Relaxed surfaces of Ba2Sr2ZrW3O6N6 (Cc)

Miller indices refer to the conventional cell with roughly a = 4.1 Å, b = 65.5 Å, c = 4.2 Å, beta = 89.2°. A slab's termination, or an adsorbate's site, needn't be the most stable one. Unless it was free, the lattice is the bulk crystal's, which may come from another functional.

A (010) slab (4 Ba, 12 N, 12 O, 4 Sr, 6 W and 2 Zr atoms), relaxed in r2SCAN+rVV10:
40
Lattice="4.0897 0 0 -0.0605 4.1601 0 0 0 45.8433" pbc="T T F"
O 0.093 2.972 7.919
Ba 2.008 1.067 7.985
W 3.947 3.224 9.828
N 0.07 0.878 9.874
N 2.128 3.009 9.871
Sr 1.994 1.094 11.83
O 0.14 2.909 11.79
N 0.073 0.867 13.718
N 2.137 3.006 13.716
W 3.942 3.227 13.711
Sr 1.995 1.091 15.638
O 0.142 2.909 15.64
N 2.137 3.011 17.539
N 0.076 0.873 17.568
W 3.942 3.229 17.57
O 0.06 3.003 19.547
Ba 2.052 1.029 19.563
O 2.079 3.088 21.405
Zr 0.022 3.073 21.679
O 0.064 0.994 21.999
O 0.034 3.074 23.844
Zr 0.053 0.993 24.165
O 2.109 1.008 24.438
O 0.09 0.923 26.297
Ba 2.021 3.109 26.28
N 2.167 0.931 28.304
W 3.972 1.149 28.273
N 0.045 2.953 28.275
O 0.172 0.829 30.203
Sr 1.965 3.171 30.205
N 2.167 0.926 32.127
W 3.972 1.147 32.133
N 0.043 2.947 32.125
Sr 1.964 3.174 34.013
O 0.17 0.829 34.053
N 2.158 0.929 35.972
W 3.977 1.144 36.015
N 0.04 2.958 35.969
O 0.124 0.892 37.924
Ba 1.978 3.147 37.859

A (010) slab (8 Ba, 24 N, 24 O, 8 Sr, 12 W and 4 Zr atoms), relaxed in r2SCAN+rVV10 with the first 42 atoms held:
80
Lattice="4.0897 0 0 -0.0605 4.1601 0 0 0 78.5563" pbc="T T F"
O 0.064 0.994 22
O 0.034 3.074 23.844
Zr 0.053 0.993 24.164
O 2.109 1.008 24.436
O 0.091 0.923 26.295
Ba 2.022 3.109 26.277
N 2.168 0.934 28.301
W 3.972 1.149 28.271
N 0.043 2.953 28.273
O 0.174 0.829 30.201
Sr 1.965 3.169 30.205
N 2.168 0.927 32.125
W 3.973 1.146 32.128
N 0.041 2.946 32.123
Sr 1.964 3.172 34.022
O 0.172 0.828 34.05
N 2.159 0.937 35.967
W 3.974 1.147 35.999
N 0.032 2.956 35.96
O 0.108 0.913 37.943
Ba 1.999 3.12 37.875
O 2.122 2.993 40.613
Ba 4.074 1.04 40.681
N 2.107 0.876 42.596
N 0.084 3.017 42.589
W 1.899 3.227 42.557
Sr 4.039 1.092 44.535
O 2.187 2.908 44.506
N 2.116 0.866 46.433
N 0.093 3.007 46.431
W 1.898 3.226 46.428
Sr 4.04 1.089 48.352
O 2.188 2.909 48.356
N 2.118 0.873 50.283
N 0.093 3.014 50.255
W 1.897 3.229 50.285
Ba 0.008 1.029 52.279
O 2.106 3.003 52.262
O 0.034 3.088 54.121
Zr 2.068 3.073 54.392
O 2.109 0.994 54.712
O 2.079 3.074 56.557
O 0.096 2.971 7.92
Ba 2.01 1.066 7.984
W 3.949 3.222 9.83
N 0.07 0.876 9.874
N 2.13 3.01 9.871
Sr 1.996 1.091 11.83
O 0.143 2.908 11.791
N 0.073 0.866 13.718
N 2.139 3.007 13.717
W 3.945 3.225 13.712
Sr 1.998 1.089 15.638
O 0.145 2.908 15.641
N 2.139 3.013 17.541
N 0.075 0.873 17.569
W 3.943 3.228 17.571
O 0.062 3.003 19.548
Ba 2.053 1.029 19.565
O 2.08 3.088 21.407
Zr 0.022 3.073 21.679
Zr 2.097 0.993 56.877
O 0.065 1.008 57.149
O 2.137 0.923 59.009
Ba -0.022 3.109 58.991
N 0.124 0.933 61.015
W 1.929 1.148 60.985
N 2.089 2.953 60.988
O 2.22 0.828 62.915
Sr 4.012 3.169 62.918
N 0.125 0.927 64.839
W 1.93 1.145 64.844
N 2.087 2.946 64.838
Sr 4.011 3.172 66.727
O 2.218 0.828 66.766
N 0.116 0.93 68.685
W 1.935 1.142 68.727
N 2.085 2.956 68.683
O 2.171 0.891 70.636
Ba 4.025 3.146 70.572
